Relaxed structures from a DFT study of Si at the coincidence interface of Ru(0001) with Ti-terminated TiN(111)

They can include metastable forms and reference structures, such as a clean host or a free molecule. Learned potentials proposed many of the starting structures, and made any amorphous part.

A periodic cell (N39Ru95SiTi52), relaxed in r2SCAN with the first 42 atoms held:
187
Lattice="10.8172 0 0 -5.4086 9.368 0 5.4086 -3.1227 22.3658" pbc="T T T"
N 11.245 -1.65 18.346
N 12.058 1.209 18.323
N 4.123 1.935 18.346
N 9.988 3.342 18.346
N 8.332 -2.351 18.398
N 14.12 -0.964 18.357
N 6.186 -0.238 18.398
N 9.146 0.509 18.357
N 7.038 2.648 18.37
N 2.091 4.081 18.357
N 4.997 4.837 18.37
N 7.913 5.509 18.37
N 0.021 6.216 18.398
Ti 4.906 -1.505 19.528
Ti 7.875 -0.608 19.528
Ti 10.822 0.037 19.503
Ti 2.873 0.724 19.503
Ti 5.772 1.468 19.542
Ti 11.661 2.865 19.503
Ti 6.649 4.332 19.535
Ti 9.567 5.004 19.542
Ti 1.758 5.74 19.528
Ti 4.608 6.523 19.542
Ti 12.869 -2.195 19.551
Ti 8.705 2.208 19.551
Ti 3.782 3.613 19.551
Ru 5.323 3.512 21.736
Ru 8.022 3.593 21.736
Ru 6.603 5.89 21.736
Ru 10.685 -1.152 21.754
Ru 13.416 -1.059 21.762
Ru 3.972 1.2 21.754
Ru 6.758 1.179 21.762
Ru 9.415 1.167 21.762
Ru 12.058 1.209 21.77
Ru 2.526 3.518 21.762
Ru 10.7 3.578 21.754
Ru 3.865 5.813 21.762
Ru 9.325 6.002 21.762
Ru 8.022 -1.197 21.864
Ru 5.342 -1.083 21.864
Ru 1.175 5.907 21.864
Ru 5.273 0.404 1.532
Ru 7.973 0.436 1.544
Ru 6.635 2.764 1.52
Ru 9.355 2.78 1.548
Ru -0.087 5.106 1.533
Ru 2.61 5.131 1.533
Ru 5.294 5.123 1.523
Ru 8.006 5.104 1.523
Ru -1.463 7.426 1.531
Ru 1.237 7.453 1.503
Ru 3.931 7.48 1.533
Ru 2.585 0.399 1.585
Ru 10.68 0.444 1.586
Ru 1.263 2.78 1.588
Ru 3.95 2.76 1.551
Ru 6.633 7.452 1.551
Ru 6.635 -0.362 3.644
Ru 7.988 1.995 3.644
Ru -1.465 4.342 3.645
Ru 6.639 4.331 3.642
Ru -2.825 6.664 3.646
Ru -0.113 6.668 3.645
Ru 5.28 6.669 3.648
Ru 1.225 -0.363 3.674
Ru 3.941 -0.374 3.655
Ru 9.325 -0.353 3.651
Ru -0.123 2 3.676
Ru 2.599 1.982 3.678
Ru 5.295 1.976 3.652
Ru 1.247 4.345 3.658
Ru 3.944 4.332 3.651
Ru 2.583 6.677 3.654
Ru 2.581 0.411 5.802
Ru 5.285 0.427 5.813
Ru 7.983 0.432 5.82
Ru 10.681 0.434 5.79
Ru 1.236 2.77 5.799
Ru 3.961 2.76 5.82
Ru 6.637 2.775 5.805
Ru 9.344 2.793 5.796
Ru -0.125 5.117 5.817
Ru 2.593 5.113 5.823
Ru 5.291 5.102 5.825
Ru 7.977 5.114 5.822
Ru -1.485 7.443 5.822
Ru 1.23 7.447 5.805
Ru 3.926 7.443 5.81
Ru 6.621 7.441 5.821
Ru 3.924 -0.368 7.921
Ru 6.646 -0.363 7.914
Ru 9.323 -0.356 7.898
Ru 12.001 -0.36 7.895
Ru 2.603 1.965 7.886
Ru 5.316 1.968 7.944
Ru 8.015 2.008 7.916
Ru 10.692 2.011 7.894
Ru 1.24 4.323 7.909
Ru 3.945 4.299 7.933
Ru 9.332 4.358 7.927
Ru -0.137 6.679 7.933
Ru 5.257 6.655 7.938
Ru 7.95 6.68 7.94
Ru 6.635 4.317 7.962
Ru 2.573 6.655 7.956
Si 7.976 0.53 9.936
Ru 2.522 0.372 9.978
Ru 10.604 0.509 10.029
Ru 1.29 2.748 9.967
Ru 5.285 0.338 10.094
Ru 3.971 2.649 10.076
Ru 6.681 2.751 10.12
Ru 9.454 2.901 10.079
Ru 2.581 5.062 10.07
Ru 5.261 5.073 10.102
Ru -0.05 5.151 10.053
Ru 7.959 5.151 10.094
Ru 1.202 7.425 10.062
Ru -1.506 7.451 10.08
Ru 3.833 7.481 10.114
Ru 6.5 7.492 10.081
Ti 5.022 -1.418 12.333
Ti 7.909 -0.752 12.303
Ti 10.864 -0.099 12.324
Ti 2.992 0.803 12.308
Ti 5.824 1.509 12.291
Ti 8.703 2.14 12.271
Ti 0.736 2.921 12.307
Ti 3.74 3.662 12.296
Ti 6.66 4.339 12.302
Ti 9.526 5.059 12.283
Ti 1.65 5.804 12.324
Ti 4.608 6.457 12.285
Ti 7.533 7.201 12.291
N 10.385 1.648 13.438
N 2.468 2.449 13.44
N 9.571 -1.21 13.474
N 12.537 -0.467 13.451
N 4.593 0.261 13.486
N 7.466 0.945 13.459
N 5.392 3.159 13.469
N 8.313 3.826 13.458
N 0.398 4.587 13.471
N 3.319 5.325 13.487
N 6.273 6.016 13.468
N -1.635 6.731 13.491
N 1.257 7.465 13.497
Ti 12.066 1.213 14.643
Ti 11.244 -1.678 14.678
Ti 3.336 -0.952 14.669
Ti 6.239 -0.231 14.673
Ti 9.147 0.489 14.658
Ti 4.152 1.943 14.677
Ti 7.061 2.638 14.665
Ti 9.976 3.364 14.667
Ti 2.074 4.099 14.666
Ti 4.993 4.83 14.681
Ti 7.922 5.528 14.678
Ti 0.01 6.247 14.678
Ti 2.913 6.989 14.68
N 12.906 -2.158 15.913
N 4.994 -1.434 15.934
N 7.899 -0.707 15.93
N 10.816 0.008 15.898
N 2.909 0.734 15.902
N 5.812 1.455 15.92
N 8.725 2.162 15.906
N 11.643 2.89 15.897
N 3.738 3.625 15.912
N 6.655 4.331 15.915
N 9.571 5.043 15.921
N 1.665 5.779 15.934
N 4.582 6.502 15.924
Ti 10.392 1.679 17.15
Ti 6.651 -1.913 17.196
Ti 9.564 -1.186 17.166
Ti 12.487 -0.47 17.152
Ti 4.565 0.248 17.169
Ti 7.471 0.971 17.16
Ti 2.483 2.42 17.154
Ti 5.388 3.14 17.158
Ti 8.315 3.831 17.152
Ti 0.415 4.569 17.167
Ti 3.331 5.303 17.161
Ti 6.251 6.023 17.159
Ti 9.153 6.721 17.163

A periodic cell (N39Ru95SiTi52), relaxed in r2SCAN with the first 42 atoms held:
187
Lattice="10.8172 0 0 -5.4086 9.368 0 5.4086 -3.1227 22.3658" pbc="T T T"
N 11.245 -1.65 18.346
N 12.058 1.209 18.323
N 4.123 1.935 18.346
N 9.988 3.342 18.346
N 8.332 -2.351 18.398
N 14.12 -0.964 18.357
N 6.186 -0.238 18.398
N 9.146 0.509 18.357
N 7.038 2.648 18.37
N 2.091 4.081 18.357
N 4.997 4.837 18.37
N 7.913 5.509 18.37
N 0.021 6.216 18.398
Ti 4.906 -1.505 19.528
Ti 7.875 -0.608 19.528
Ti 10.822 0.037 19.503
Ti 2.873 0.724 19.503
Ti 5.772 1.468 19.542
Ti 11.661 2.865 19.503
Ti 6.649 4.332 19.535
Ti 9.567 5.004 19.542
Ti 1.758 5.74 19.528
Ti 4.608 6.523 19.542
Ti 12.869 -2.195 19.551
Ti 8.705 2.208 19.551
Ti 3.782 3.613 19.551
Ru 5.323 3.512 21.736
Ru 8.022 3.593 21.736
Ru 6.603 5.89 21.736
Ru 10.685 -1.152 21.754
Ru 13.416 -1.059 21.762
Ru 3.972 1.2 21.754
Ru 6.758 1.179 21.762
Ru 9.415 1.167 21.762
Ru 12.058 1.209 21.77
Ru 2.526 3.518 21.762
Ru 10.7 3.578 21.754
Ru 3.865 5.813 21.762
Ru 9.325 6.002 21.762
Ru 8.022 -1.197 21.864
Ru 5.342 -1.083 21.864
Ru 1.175 5.907 21.864
Ru 5.279 0.409 1.532
Ru 7.977 0.44 1.53
Ru 6.639 2.769 1.521
Ru -0.081 5.111 1.533
Ru 2.613 5.135 1.533
Ru 5.3 5.129 1.523
Ru 8.012 5.11 1.52
Ru -1.457 7.431 1.533
Ru 1.241 7.459 1.506
Ru 3.937 7.486 1.535
Ru 2.591 0.404 1.585
Ru 10.685 0.45 1.585
Ru 1.269 2.786 1.585
Ru 3.952 2.766 1.55
Ru 9.36 2.786 1.56
Ru 6.638 7.457 1.553
Ru 6.646 -0.353 3.646
Ru 5.303 1.987 3.644
Ru 7.997 1.999 3.644
Ru 3.953 4.343 3.647
Ru 6.651 4.339 3.648
Ru -1.458 4.351 3.648
Ru -2.817 6.675 3.646
Ru -0.102 6.681 3.645
Ru 1.232 -0.356 3.675
Ru 3.953 -0.367 3.654
Ru 9.333 -0.342 3.657
Ru -0.112 2.009 3.669
Ru 2.61 1.993 3.672
Ru 1.258 4.358 3.66
Ru 2.594 6.689 3.651
Ru 5.287 6.681 3.653
Ru 2.592 0.426 5.796
Ru 5.302 0.434 5.819
Ru 7.999 0.442 5.813
Ru 10.693 0.447 5.793
Ru 1.259 2.8 5.781
Ru 3.972 2.779 5.809
Ru 6.657 2.79 5.811
Ru 9.352 2.8 5.817
Ru -0.103 5.134 5.808
Ru 2.604 5.123 5.825
Ru 5.308 5.115 5.824
Ru 7.992 5.128 5.809
Ru -1.47 7.454 5.821
Ru 1.242 7.464 5.822
Ru 3.943 7.473 5.828
Ru 6.639 7.452 5.82
Ru 3.932 -0.35 7.917
Ru 6.651 -0.339 7.932
Ru 9.347 -0.316 7.937
Ru 12.017 -0.333 7.89
Ru 2.619 1.987 7.872
Ru 5.334 1.997 7.921
Ru 8.022 2.018 7.906
Ru 10.729 2.05 7.869
Ru 3.964 4.321 7.929
Ru 1.255 4.354 7.93
Ru 9.352 4.37 7.932
Ru -0.118 6.687 7.943
Ru 2.602 6.685 7.94
Ru 5.286 6.671 7.934
Ru 7.976 6.691 7.937
Ru 6.658 4.345 7.967
Ru 2.523 0.411 9.969
Ru 10.639 0.613 10.027
Ru 1.41 2.804 10.003
Si 9.484 2.96 9.957
Ru 5.281 0.377 10.058
Ru 7.973 0.437 10.077
Ru 4.009 2.672 10.058
Ru 6.731 2.78 10.101
Ru 2.612 5.137 10.067
Ru 5.288 5.077 10.098
Ru -0.026 5.183 10.114
Ru 7.957 5.192 10.126
Ru -1.487 7.48 10.072
Ru 1.262 7.474 10.06
Ru 3.898 7.529 10.07
Ru 6.541 7.508 10.073
Ti 5.018 -1.441 12.322
Ti 7.89 -0.757 12.331
Ti 10.832 -0.107 12.306
Ti 2.98 0.789 12.303
Ti 5.832 1.478 12.28
Ti 8.672 2.102 12.301
Ti 0.706 2.896 12.286
Ti 3.723 3.651 12.289
Ti 6.645 4.325 12.304
Ti 9.517 5.047 12.288
Ti 1.631 5.784 12.334
Ti 4.593 6.447 12.283
Ti 7.522 7.191 12.297
N 12.52 -0.475 13.439
N 10.367 1.634 13.437
N 2.451 2.438 13.433
N 9.561 -1.223 13.482
N 4.586 0.25 13.475
N 7.468 0.941 13.48
N 5.38 3.146 13.462
N 8.298 3.814 13.458
N 0.387 4.567 13.478
N 3.306 5.308 13.486
N 6.258 6.009 13.466
N -1.642 6.72 13.487
N 1.241 7.446 13.509
Ti 12.051 1.201 14.63
Ti 11.237 -1.683 14.677
Ti 3.332 -0.955 14.666
Ti 6.229 -0.234 14.676
Ti 9.143 0.479 14.667
Ti 4.15 1.936 14.672
Ti 7.05 2.637 14.672
Ti 9.965 3.352 14.669
Ti 2.066 4.085 14.663
Ti 4.979 4.825 14.676
Ti 7.911 5.512 14.674
Ti 0.002 6.242 14.684
Ti 2.905 6.973 14.684
N 12.903 -2.163 15.91
N 4.987 -1.44 15.933
N 7.892 -0.716 15.936
N 10.813 0.001 15.9
N 2.902 0.729 15.895
N 5.805 1.448 15.922
N 8.718 2.158 15.909
N 11.635 2.882 15.896
N 3.732 3.618 15.91
N 6.649 4.328 15.916
N 9.562 5.035 15.921
N 1.659 5.769 15.936
N 4.578 6.496 15.924
Ti 6.649 -1.915 17.199
Ti 9.563 -1.191 17.168
Ti 12.485 -0.472 17.153
Ti 4.564 0.244 17.168
Ti 7.468 0.968 17.164
Ti 10.391 1.676 17.151
Ti 2.481 2.416 17.151
Ti 5.385 3.137 17.156
Ti 8.314 3.83 17.159
Ti 0.411 4.566 17.168
Ti 3.328 5.299 17.161
Ti 6.247 6.022 17.158
Ti 9.147 6.718 17.161

A periodic cell (N39Ru95SiTi52), relaxed in r2SCAN with the first 42 atoms held:
187
Lattice="10.8172 0 0 -5.4086 9.368 0 5.4086 -3.1227 22.3658" pbc="T T T"
N 11.245 -1.65 18.346
N 12.058 1.209 18.323
N 4.123 1.935 18.346
N 9.988 3.342 18.346
N 8.332 -2.351 18.398
N 14.12 -0.964 18.357
N 6.186 -0.238 18.398
N 9.146 0.509 18.357
N 7.038 2.648 18.37
N 2.091 4.081 18.357
N 4.997 4.837 18.37
N 7.913 5.509 18.37
N 0.021 6.216 18.398
Ti 4.906 -1.505 19.528
Ti 7.875 -0.608 19.528
Ti 10.822 0.037 19.503
Ti 2.873 0.724 19.503
Ti 5.772 1.468 19.542
Ti 11.661 2.865 19.503
Ti 6.649 4.332 19.535
Ti 9.567 5.004 19.542
Ti 1.758 5.74 19.528
Ti 4.608 6.523 19.542
Ti 12.869 -2.195 19.551
Ti 8.705 2.208 19.551
Ti 3.782 3.613 19.551
Ru 5.323 3.512 21.736
Ru 8.022 3.593 21.736
Ru 6.603 5.89 21.736
Ru 10.685 -1.152 21.754
Ru 13.416 -1.059 21.762
Ru 3.972 1.2 21.754
Ru 6.758 1.179 21.762
Ru 9.415 1.167 21.762
Ru 12.058 1.209 21.77
Ru 2.526 3.518 21.762
Ru 10.7 3.578 21.754
Ru 3.865 5.813 21.762
Ru 9.325 6.002 21.762
Ru 8.022 -1.197 21.864
Ru 5.342 -1.083 21.864
Ru 1.175 5.907 21.864
Ru 5.277 0.409 1.531
Ru 7.974 0.439 1.53
Ru 3.949 2.766 1.548
Ru 6.638 2.77 1.523
Ru -0.084 5.112 1.534
Ru 2.61 5.136 1.533
Ru 5.296 5.129 1.52
Ru 8.01 5.11 1.522
Ru -1.46 7.433 1.542
Ru 1.238 7.457 1.507
Ru 3.935 7.487 1.542
Ru 2.584 0.403 1.59
Ru 10.684 0.448 1.59
Ru 1.265 2.785 1.591
Ru 9.357 2.786 1.55
Ru 6.635 7.458 1.554
Ru 3.953 -0.367 3.648
Ru 6.641 -0.351 3.648
Ru 5.303 1.988 3.646
Ru 7.99 2 3.648
Ru -1.463 4.348 3.647
Ru 3.949 4.342 3.645
Ru 6.646 4.336 3.648
Ru -2.817 6.672 3.646
Ru 5.278 6.678 3.646
Ru 1.226 -0.354 3.695
Ru 9.326 -0.344 3.654
Ru -0.119 2.014 3.669
Ru 2.603 1.995 3.669
Ru 1.25 4.355 3.658
Ru -0.108 6.68 3.651
Ru 2.589 6.69 3.651
Ru 2.583 0.427 5.783
Ru 5.298 0.435 5.82
Ru 7.993 0.442 5.829
Ru 10.692 0.442 5.784
Ru 1.242 2.794 5.79
Ru 3.961 2.779 5.808
Ru 6.65 2.787 5.822
Ru 9.34 2.803 5.813
Ru -0.121 5.131 5.819
Ru 2.6 5.125 5.817
Ru 5.293 5.117 5.822
Ru 7.99 5.129 5.824
Ru -1.475 7.46 5.823
Ru 1.235 7.465 5.822
Ru 3.933 7.462 5.826
Ru 6.629 7.455 5.791
Si 11.989 -0.383 7.831
Ru 3.936 -0.36 7.923
Ru 6.639 -0.338 7.941
Ru 9.349 -0.349 7.939
Ru 2.591 2.001 7.876
Ru 5.316 1.997 7.936
Ru 8.012 2.02 7.937
Ru 10.708 2.05 7.894
Ru 1.243 4.35 7.91
Ru 3.943 4.313 7.926
Ru 9.336 4.374 7.931
Ru -0.135 6.696 7.942
Ru 2.582 6.68 7.945
Ru 7.971 6.708 7.941
Ru 6.64 4.342 7.965
Ru 5.259 6.659 7.954
Ru 2.432 0.358 9.908
Ru 10.68 0.522 9.978
Ru 1.298 2.792 9.977
Ru 5.28 0.377 10.063
Ru 7.977 0.446 10.076
Ru 3.95 2.677 10.058
Ru 6.687 2.789 10.101
Ru 9.413 2.878 10.066
Ru 2.585 5.102 10.075
Ru 5.257 5.06 10.094
Ru -0.061 5.163 10.073
Ru 7.966 5.163 10.092
Ru -1.499 7.484 10.104
Ru 1.226 7.471 10.068
Ru 3.855 7.504 10.085
Ru 6.524 7.522 10.095
Ti 3.003 0.786 12.247
Ti 5.017 -1.44 12.331
Ti 7.89 -0.753 12.336
Ti 10.838 -0.11 12.295
Ti 5.848 1.48 12.28
Ti 8.703 2.126 12.283
Ti 0.737 2.91 12.31
Ti 3.736 3.65 12.29
Ti 6.656 4.318 12.3
Ti 9.521 5.045 12.285
Ti 1.639 5.791 12.329
Ti 4.597 6.447 12.282
Ti 7.515 7.179 12.282
N 12.528 -0.475 13.426
N 10.383 1.637 13.435
N 2.471 2.429 13.426
N 9.565 -1.221 13.477
N 4.586 0.252 13.47
N 7.468 0.938 13.488
N 5.389 3.145 13.462
N 8.306 3.815 13.462
N 0.392 4.574 13.476
N 3.313 5.312 13.486
N 6.26 6.005 13.462
N -1.641 6.72 13.488
N 1.246 7.447 13.513
Ti 12.068 1.199 14.625
Ti 11.238 -1.681 14.67
Ti 3.328 -0.957 14.657
Ti 6.226 -0.241 14.682
Ti 9.148 0.478 14.663
Ti 4.151 1.934 14.663
Ti 7.053 2.632 14.675
Ti 9.971 3.357 14.672
Ti 2.072 4.09 14.663
Ti 4.986 4.823 14.678
Ti 7.915 5.518 14.676
Ti 0.006 6.239 14.683
Ti 2.91 6.978 14.683
N 12.903 -2.162 15.909
N 4.987 -1.44 15.934
N 7.895 -0.715 15.934
N 10.818 0.003 15.896
N 2.906 0.727 15.892
N 5.807 1.449 15.921
N 8.723 2.158 15.909
N 11.642 2.881 15.894
N 3.736 3.615 15.909
N 6.651 4.327 15.916
N 9.566 5.036 15.922
N 1.662 5.77 15.936
N 4.581 6.497 15.923
Ti 12.485 -0.472 17.149
Ti 10.393 1.676 17.149
Ti 6.65 -1.915 17.199
Ti 9.564 -1.19 17.166
Ti 4.564 0.246 17.166
Ti 7.471 0.969 17.162
Ti 2.482 2.416 17.151
Ti 5.387 3.136 17.156
Ti 8.315 3.83 17.156
Ti 0.413 4.565 17.169
Ti 3.329 5.299 17.161
Ti 6.251 6.021 17.157
Ti 9.151 6.72 17.16

A slab (N39Ru95SiTi52, net moment 8.2 μB), relaxed in r2SCAN with the first 42 atoms held:
187
Lattice="10.8172 0 0 -5.4086 9.368 0 0 0 33.02" pbc="T T F"
N 9.146 0.509 12.517
N 1.241 1.209 12.483
N 4.123 1.935 12.506
N 7.038 2.648 12.53
N -0.829 3.342 12.506
N 2.091 4.081 12.517
N 4.997 4.837 12.53
N -2.904 5.509 12.53
N 5.836 7.718 12.506
N -2.106 8.404 12.517
N 0.021 6.216 12.559
N 2.923 7.017 12.559
N 0.777 9.129 12.559
Ti 0.005 0.037 13.664
Ti 2.873 0.724 13.664
Ti 5.772 1.468 13.702
Ti 8.705 2.208 13.712
Ti 0.844 2.865 13.664
Ti 3.782 3.613 13.712
Ti 6.649 4.331 13.696
Ti -1.25 5.003 13.702
Ti 1.758 5.74 13.688
Ti 4.608 6.523 13.702
Ti -3.357 7.173 13.712
Ti -0.503 7.863 13.688
Ti 2.466 8.76 13.688
Ru 1.241 1.209 15.93
Ru 3.972 1.2 15.915
Ru 6.758 1.179 15.923
Ru 9.415 1.167 15.922
Ru 2.525 3.518 15.922
Ru 5.323 3.512 15.897
Ru -0.117 3.578 15.915
Ru 8.022 3.593 15.897
Ru 3.865 5.813 15.923
Ru 6.602 5.89 15.897
Ru -1.492 6.002 15.923
Ru 5.276 8.216 15.915
Ru -2.811 8.309 15.922
Ru 1.175 5.907 16.024
Ru 2.613 8.171 16.024
Ru -0.067 8.285 16.024
Ti 10.809 0.005 6.503
Ti 2.908 0.73 6.503
Ti 5.819 1.448 6.502
Ti 8.728 2.169 6.502
Ti 0.822 2.892 6.503
Ti 3.737 3.613 6.502
Ti 6.649 4.332 6.5
Ti -1.256 5.054 6.502
Ti 1.656 5.774 6.507
Ti 4.568 6.493 6.502
Ti -3.335 7.213 6.502
Ti -0.422 7.935 6.507
Ti 2.488 8.654 6.507
N 4.57 0.247 7.622
N 7.479 0.968 7.622
N -0.425 1.689 7.617
N 2.49 2.412 7.617
N 5.4 3.132 7.618
N 8.313 3.849 7.618
N 0.41 4.572 7.622
N 3.322 5.296 7.622
N 6.236 6.013 7.618
N -1.669 6.731 7.622
N 1.241 7.454 7.625
N 4.153 8.175 7.622
N -3.75 8.894 7.617
Ti 9.143 0.491 8.828
Ti 1.241 1.209 8.82
Ti 4.154 1.928 8.829
Ti 7.062 2.65 8.828
Ti -0.838 3.372 8.829
Ti 2.078 4.093 8.828
Ti 4.987 4.816 8.828
Ti -2.917 5.53 8.828
Ti -0.003 6.252 8.837
Ti 2.905 6.978 8.837
Ti 5.816 7.695 8.829
Ti -2.088 8.41 8.828
Ti 0.823 9.133 8.836
N 10.809 0.006 10.068
N 2.907 0.728 10.068
N 5.812 1.45 10.081
N 8.722 2.167 10.074
N 0.824 2.892 10.068
N 3.738 3.619 10.074
N 6.649 4.332 10.078
N -1.253 5.047 10.081
N 1.66 5.777 10.089
N 4.573 6.498 10.081
N -3.329 7.209 10.074
N -0.421 7.93 10.089
N 2.484 8.656 10.089
Ti 4.563 0.242 11.334
Ti 7.468 0.97 11.332
Ti -0.428 1.68 11.322
Ti 2.484 2.419 11.323
Ti 5.387 3.138 11.325
Ti 8.314 3.835 11.324
Ti 0.417 4.569 11.334
Ti 3.329 5.304 11.333
Ti 6.246 6.022 11.325
Ti -1.666 6.72 11.333
Ti 4.151 8.183 11.334
Ti -3.742 8.895 11.322
Ti 1.241 7.455 11.361
Ru -0.11 2.003 18.047
Ru 2.603 1.983 18.045
Ru 6.65 4.332 18.03
Ru -4.178 9.011 18.047
Ru 5.327 1.984 18.056
Ru 8.022 2.008 18.056
Ru 1.231 4.332 18.072
Ru 3.952 4.305 18.056
Ru -1.471 4.36 18.055
Ru 2.591 6.647 18.11
Ru -2.842 6.682 18.054
Ru -0.13 6.691 18.124
Ru 5.278 6.653 18.057
Ru -1.459 9.026 18.071
Ru 1.267 9.027 18.109
Ru 3.951 9.008 18.075
Ru 1.243 1.21 20.159
Ru 3.949 1.218 20.168
Ru 6.665 1.224 20.175
Ru 9.361 1.215 20.17
Ru 2.597 3.541 20.166
Ru 5.305 3.548 20.169
Ru -0.118 3.551 20.176
Ru 8.002 3.557 20.165
Ru -1.479 5.897 20.175
Ru 1.236 5.887 20.195
Ru 3.956 5.876 20.175
Ru 6.643 5.891 20.166
Ru -2.821 8.239 20.174
Ru -0.111 8.246 20.194
Ru 2.605 8.232 20.201
Ru 5.303 8.228 20.172
Ru -0.107 1.997 22.334
Ru 2.594 1.991 22.327
Ru 5.299 1.99 22.341
Ru 8.004 1.995 22.333
Ru -1.462 4.328 22.322
Ru 1.242 4.323 22.321
Ru 3.944 4.33 22.341
Ru 6.652 4.335 22.328
Ru -2.825 6.682 22.322
Ru -0.112 6.676 22.338
Ru 2.602 6.678 22.323
Ru 5.298 6.674 22.332
Ru -4.163 9.018 22.334
Ru -1.471 9.024 22.321
Ru 1.25 9.024 22.322
Ru 3.946 9.017 22.335
Ru -1.462 5.895 24.427
Ru 1.24 5.895 24.433
Ru -0.109 8.236 24.433
Ru 1.242 1.211 24.471
Ru 3.943 1.211 24.48
Ru 6.655 1.21 24.477
Ru 9.358 1.21 24.47
Ru -0.11 3.553 24.474
Ru 2.591 3.551 24.479
Ru 5.301 3.554 24.471
Ru 8.005 3.552 24.477
Ru 3.948 5.898 24.477
Ru 6.652 5.898 24.477
Ru -2.813 8.238 24.474
Ru 2.596 8.237 24.476
Ru 5.3 8.239 24.471
Ru -0.112 1.992 26.519
Ru 2.594 1.99 26.514
Ru 5.302 1.991 26.519
Ru 8.01 1.99 26.514
Ru -1.476 4.328 26.523
Ru 1.254 4.33 26.522
Ru 3.945 4.337 26.518
Ru 6.655 4.336 26.519
Ru -2.825 6.668 26.523
Si -0.111 6.676 26.483
Ru 2.608 6.665 26.521
Ru 5.303 6.681 26.514
Ru -4.165 9.016 26.518
Ru -1.458 9.033 26.522
Ru 1.244 9.034 26.521
Ru 3.949 9.018 26.519
